Relaxed crystal structures

Sr12BiCu12Sc11Se36 (C2/m), relaxed in r2SCAN:
{"group": "C2/m", "cell": {"a": 24.439, "b": 12.006, "c": 13.439, "beta": 123.11}, "sites": [["Sr", "4i", 0.1252, 0, 0.3738], ["Sr", "4i", 0.3763, 0, 0.1283], ["Sr", "8j", 0.1237, 0.1674, 0.8707], ["Sr", "8j", 0.1284, 0.3347, 0.3782], ["Bi", "2a", 0, 0, 0], ["Cu", "4i", 0.1248, 0, 0.6544], ["Cu", "4i", 0.3745, 0, 0.8457], ["Cu", "8j", 0.1243, 0.3329, 0.6535], ["Cu", "8j", 0.1264, 0.1691, 0.1557], ["Sc", "2d", 0, 0.5, 0.5], ["Sc", "4g", 0, 0.337, 0], ["Sc", "4h", 0, 0.1669, 0.5], ["Sc", "4i", 0.2527, 0, 0.2534], ["Sc", "8j", 0.2493, 0.1668, 0.7505], ["Se", "4i", 0.0283, 0, 0.6621], ["Se", "4i", 0.1319, 0, 0.054], ["Se", "4i", 0.2204, 0, 0.8546], ["Se", "4i", 0.2782, 0, 0.6457], ["Se", "4i", 0.3759, 0, 0.4507], ["Se", "4i", 0.4703, 0, 0.836], ["Se", "8j", 0.0281, 0.3336, 0.6616], ["Se", "8j", 0.0309, 0.1771, 0.1702], ["Se", "8j", 0.125, 0.1664, 0.5501], ["Se", "8j", 0.1256, 0.3337, 0.0499], ["Se", "8j", 0.2197, 0.3331, 0.8535], ["Se", "8j", 0.2221, 0.1665, 0.3558]]}

TlSr12Cu11Sc12Se36 (Imm2), relaxed in r2SCAN:
{"group": "Imm2", "cell": {"a": 12.017, "b": 20.443, "c": 13.536}, "sites": [["Tl", "2a", 0, 0, 0], ["Sr", "2a", 0, 0, 0.2821], ["Sr", "2b", 0, 0.5, 0.2808], ["Sr", "4c", 0.1654, 0, 0.7778], ["Sr", "4c", 0.3392, 0, 0.2941], ["Sr", "4d", 0, 0.2519, 0.7766], ["Sr", "8e", 0.1667, 0.2488, 0.2775], ["Cu", "2b", 0, 0.5, 0.0032], ["Cu", "4c", 0.1666, 0, 0.5005], ["Cu", "4c", 0.3367, 0, 0.9997], ["Cu", "4d", 0, 0.2495, 0.0584], ["Cu", "8e", 0.1663, 0.2498, 0.5574], ["Sc", "4d", 0, 0.1257, 0.5295], ["Sc", "4d", 0, 0.3761, 0.5291], ["Sc", "8e", 0.1682, 0.3743, 0.0319], ["Sc", "8e", 0.1709, 0.1274, 0.0279], ["Se", "2a", 0, 0, 0.6033], ["Se", "2b", 0, 0.5, 0.606], ["Se", "4c", 0.19, 0, 0.1213], ["Se", "4c", 0.333, 0, 0.6051], ["Se", "4d", 0, 0.1132, 0.8774], ["Se", "4d", 0, 0.1518, 0.1586], ["Se", "4d", 0, 0.2503, 0.4532], ["Se", "4d", 0, 0.3449, 0.1639], ["Se", "4d", 0, 0.4027, 0.9001], ["Se", "8e", 0.1663, 0.3454, 0.6613], ["Se", "8e", 0.1666, 0.0965, 0.3973], ["Se", "8e", 0.1671, 0.1544, 0.6621], ["Se", "8e", 0.1673, 0.251, 0.9546], ["Se", "8e", 0.1667, 0.4043, 0.3953]]}

Sr11Cu12MgSc12Se36 (Imm2), relaxed in r2SCAN:
{"group": "Imm2", "cell": {"a": 11.901, "b": 20.353, "c": 13.443}, "sites": [["Sr", "2a", 0, 0, 0], ["Sr", "4c", 0.1724, 0, 0.4927], ["Sr", "4c", 0.3327, 0, 0.9986], ["Sr", "4d", 0, 0.2493, 0.495], ["Sr", "8e", 0.1658, 0.2496, 0.9929], ["Cu", "2a", 0, 0, 0.7139], ["Cu", "2b", 0, 0.5, 0.7114], ["Cu", "4c", 0.1734, 0, 0.2194], ["Cu", "4c", 0.3308, 0, 0.7205], ["Cu", "4d", 0, 0.2486, 0.774], ["Cu", "8e", 0.1666, 0.25, 0.2754], ["Mg", "2b", 0, 0.5, 0.0705], ["Sc", "4d", 0, 0.1244, 0.2465], ["Sc", "4d", 0, 0.3726, 0.2491], ["Sc", "8e", 0.1651, 0.3763, 0.7469], ["Sc", "8e", 0.1657, 0.1247, 0.744], ["Se", "2a", 0, 0, 0.3203], ["Se", "2b", 0, 0.5, 0.3226], ["Se", "4c", 0.1651, 0, 0.8211], ["Se", "4c", 0.3407, 0, 0.3228], ["Se", "4d", 0, 0.0957, 0.6093], ["Se", "4d", 0, 0.152, 0.878], ["Se", "4d", 0, 0.2496, 0.1708], ["Se", "4d", 0, 0.344, 0.878], ["Se", "4d", 0, 0.4026, 0.6098], ["Se", "8e", 0.1592, 0.4061, 0.1092], ["Se", "8e", 0.1667, 0.0961, 0.1127], ["Se", "8e", 0.1672, 0.1538, 0.3803], ["Se", "8e", 0.1678, 0.249, 0.6695], ["Se", "8e", 0.1678, 0.3465, 0.3796]]}

BaSr11Cu12Sc12Se36 (Imm2), relaxed in r2SCAN:
{"group": "Imm2", "cell": {"a": 11.976, "b": 20.368, "c": 13.466}, "sites": [["Ba", "2a", 0, 0, 0], ["Sr", "2b", 0, 0.5, 0.0024], ["Sr", "4c", 0.1667, 0, 0.5024], ["Sr", "4c", 0.3342, 0, 0.0026], ["Sr", "4d", 0, 0.2508, 0.4996], ["Sr", "8e", 0.1668, 0.2491, 0.9996], ["Cu", "2a", 0, 0, 0.721], ["Cu", "2b", 0, 0.5, 0.7223], ["Cu", "4c", 0.1681, 0, 0.2223], ["Cu", "4c", 0.3362, 0, 0.7176], ["Cu", "4d", 0, 0.2499, 0.7798], ["Cu", "8e", 0.1667, 0.2502, 0.2805], ["Sc", "4d", 0, 0.1255, 0.2525], ["Sc", "4d", 0, 0.375, 0.25], ["Sc", "8e", 0.1658, 0.3747, 0.7525], ["Sc", "8e", 0.1672, 0.1251, 0.7495], ["Se", "2a", 0, 0, 0.3255], ["Se", "2b", 0, 0.5, 0.3249], ["Se", "4c", 0.1707, 0, 0.8209], ["Se", "4c", 0.3338, 0, 0.327], ["Se", "4d", 0, 0.0964, 0.6163], ["Se", "4d", 0, 0.1535, 0.8837], ["Se", "4d", 0, 0.2497, 0.1761], ["Se", "4d", 0, 0.3455, 0.8859], ["Se", "4d", 0, 0.4037, 0.6178], ["Se", "8e", 0.166, 0.4029, 0.1154], ["Se", "8e", 0.1666, 0.1542, 0.3858], ["Se", "8e", 0.1667, 0.25, 0.6759], ["Se", "8e", 0.1666, 0.3468, 0.3843], ["Se", "8e", 0.1696, 0.0974, 0.1199]]}

LiSr12Cu11Sc12Se36 (Imm2), relaxed in r2SCAN:
{"group": "Imm2", "cell": {"a": 11.975, "b": 20.374, "c": 13.437}, "sites": [["Li", "2a", 0, 0, 0], ["Sr", "2a", 0, 0, 0.2767], ["Sr", "2b", 0, 0.5, 0.2764], ["Sr", "4c", 0.1663, 0, 0.7763], ["Sr", "4c", 0.3336, 0, 0.2758], ["Sr", "4d", 0, 0.2463, 0.7742], ["Sr", "8e", 0.1665, 0.2501, 0.2729], ["Cu", "2b", 0, 0.5, 0.995], ["Cu", "4c", 0.1668, 0, 0.495], ["Cu", "4c", 0.3335, 0, 0.9946], ["Cu", "4d", 0, 0.25, 0.054], ["Cu", "8e", 0.1665, 0.2497, 0.5544], ["Sc", "4d", 0, 0.1248, 0.5242], ["Sc", "4d", 0, 0.3749, 0.5249], ["Sc", "8e", 0.1663, 0.3754, 0.0244], ["Sc", "8e", 0.169, 0.1264, 0.0251], ["Se", "2a", 0, 0, 0.5995], ["Se", "2b", 0, 0.5, 0.5993], ["Se", "4c", 0.169, 0, 0.1005], ["Se", "4c", 0.3334, 0, 0.5998], ["Se", "4d", 0, 0.0968, 0.8918], ["Se", "4d", 0, 0.1536, 0.1582], ["Se", "4d", 0, 0.2498, 0.4496], ["Se", "4d", 0, 0.3464, 0.1585], ["Se", "4d", 0, 0.4037, 0.8906], ["Se", "8e", 0.1659, 0.3457, 0.6593], ["Se", "8e", 0.1661, 0.4034, 0.3905], ["Se", "8e", 0.1667, 0.0963, 0.3905], ["Se", "8e", 0.1672, 0.1531, 0.6583], ["Se", "8e", 0.1671, 0.2504, 0.9497]]}

Sr12YCu12Sc11Se36 (C2/m), relaxed in r2SCAN:
{"group": "C2/m", "cell": {"a": 24.42, "b": 11.987, "c": 13.441, "beta": 123.16}, "sites": [["Sr", "4i", 0.1269, 0, 0.8777], ["Sr", "4i", 0.3751, 0, 0.6236], ["Sr", "8j", 0.125, 0.167, 0.3773], ["Sr", "8j", 0.1277, 0.334, 0.8785], ["Y", "2a", 0, 0, 0], ["Cu", "4i", 0.1248, 0, 0.5949], ["Cu", "4i", 0.3748, 0, 0.9041], ["Cu", "8j", 0.1246, 0.3332, 0.595], ["Cu", "8j", 0.1257, 0.1666, 0.0964], ["Sc", "2d", 0, 0.5, 0.5], ["Sc", "4g", 0, 0.3355, 0], ["Sc", "4h", 0, 0.1669, 0.5], ["Sc", "4i", 0.252, 0, 0.2523], ["Sc", "8j", 0.2495, 0.1668, 0.7486], ["Se", "4i", 0.0288, 0, 0.3948], ["Se", "4i", 0.1291, 0, 0.2058], ["Se", "4i", 0.2213, 0, 0.587], ["Se", "4i", 0.2779, 0, 0.9109], ["Se", "4i", 0.3759, 0, 0.3011], ["Se", "4i", 0.4704, 0, 0.1045], ["Se", "8j", 0.0288, 0.3335, 0.3952], ["Se", "8j", 0.0313, 0.1731, 0.8936], ["Se", "8j", 0.1247, 0.1665, 0.6994], ["Se", "8j", 0.125, 0.3333, 0.2002], ["Se", "8j", 0.2207, 0.333, 0.5864], ["Se", "8j", 0.2225, 0.1665, 0.0891]]}

Sr12LaCu12Sc11Se36 (C2/m), relaxed in r2SCAN:
{"group": "C2/m", "cell": {"a": 24.462, "b": 12.02, "c": 13.439, "beta": 122.88}, "sites": [["Sr", "4i", 0.1289, 0, 0.8792], ["Sr", "4i", 0.3753, 0, 0.6235], ["Sr", "8j", 0.1251, 0.1673, 0.3781], ["Sr", "8j", 0.1306, 0.335, 0.8804], ["La", "2a", 0, 0, 0], ["Cu", "4i", 0.1246, 0, 0.5942], ["Cu", "4i", 0.3747, 0, 0.9033], ["Cu", "8j", 0.1241, 0.3328, 0.5948], ["Cu", "8j", 0.1273, 0.1673, 0.0984], ["Sc", "2d", 0, 0.5, 0.5], ["Sc", "4g", 0, 0.3382, 0], ["Sc", "4h", 0, 0.1671, 0.5], ["Sc", "4i", 0.2542, 0, 0.2548], ["Sc", "8j", 0.2489, 0.1668, 0.7471], ["Se", "4i", 0.0291, 0, 0.395], ["Se", "4i", 0.1332, 0, 0.2108], ["Se", "4i", 0.2211, 0, 0.5866], ["Se", "4i", 0.2773, 0, 0.909], ["Se", "4i", 0.3769, 0, 0.3023], ["Se", "4i", 0.4693, 0, 0.1033], ["Se", "8j", 0.0291, 0.3335, 0.3959], ["Se", "8j", 0.0346, 0.1798, 0.8946], ["Se", "8j", 0.1244, 0.1662, 0.6988], ["Se", "8j", 0.1252, 0.3335, 0.2009], ["Se", "8j", 0.2199, 0.3325, 0.5854], ["Se", "8j", 0.2239, 0.1665, 0.091]]}
